Relaxed crystal structures

TiV2Pd9 (P-3m1), relaxed in r2SCAN:
{"group": "P-3m1", "cell": {"a": 5.495, "c": 6.736}, "sites": [["Ti", "1a", 0, 0, 0], ["V", "2d", "1/3", "2/3", 0.3277], ["Pd", "3e", 0.5, 0, 0], ["Pd", "6i", 0.8336, 0.1664, 0.3328]]}

VCo3Pd2 (P-62m), relaxed in r2SCAN:
{"group": "P-62m", "cell": {"a": 4.569, "c": 4.235}, "sites": [["V", "1a", 0, 0, 0], ["Pd", "2c", "1/3", "2/3", 0], ["Co", "3g", 0.3332, 0, 0.5]]}

Co4Pd4Zn (I4/mmm), relaxed in r2SCAN:
{"group": "I4/mmm", "cell": {"a": 8.131, "c": 3.581}, "sites": [["Zn", "2a", 0, 0, 0], ["Pd", "8h", 0.3342, 0.3342, 0], ["Co", "8i", 0.3552, 0, 0]]}

VCo3Pd2 (C2/m), relaxed in r2SCAN:
{"group": "C2/m", "cell": {"a": 4.537, "b": 7.958, "c": 8.634, "beta": 101.19}, "sites": [["V", "4i", 0.8614, 0, 0.1435], ["Pd", "8j", 0.8622, 0.3356, 0.1339], ["Co", "4i", 0.6311, 0, 0.3855], ["Co", "8j", 0.6235, 0.3374, 0.3872]]}

VCo3Pd2 (Pmmm), relaxed in r2SCAN:
{"group": "Pmmm", "cell": {"a": 2.724, "b": 3.544, "c": 7.994}, "sites": [["V", "1a", 0, 0, 0], ["Pd", "2t", 0.5, 0.5, 0.1749], ["Co", "2q", 0, 0, 0.3517], ["Co", "1h", 0.5, 0.5, 0.5]]}

VCo3Pd2 (C2/m), relaxed in PBEsol:
{"group": "C2/m", "cell": {"a": 4.481, "b": 7.879, "c": 8.507, "beta": 101.3}, "sites": [["V", "4i", 0.8652, 0, 0.1478], ["Pd", "8j", 0.8641, 0.3359, 0.1334], ["Co", "4i", 0.637, 0, 0.3853], ["Co", "8j", 0.6244, 0.3379, 0.3869]]}

VCo3Pd2 (C2/m), relaxed in r2SCAN:
{"group": "C2/m", "cell": {"a": 11.273, "b": 3.677, "c": 7.355, "beta": 89.99}, "sites": [["V", "4i", 0.0858, 0, 0.1486], ["Pd", "4i", 0.4216, 0, 0.1362], ["Pd", "4i", 0.7457, 0, 0.1402], ["Co", "4i", 0.9155, 0, 0.3921], ["Co", "4i", 0.2527, 0, 0.3925], ["Co", "4i", 0.5806, 0, 0.391]]}
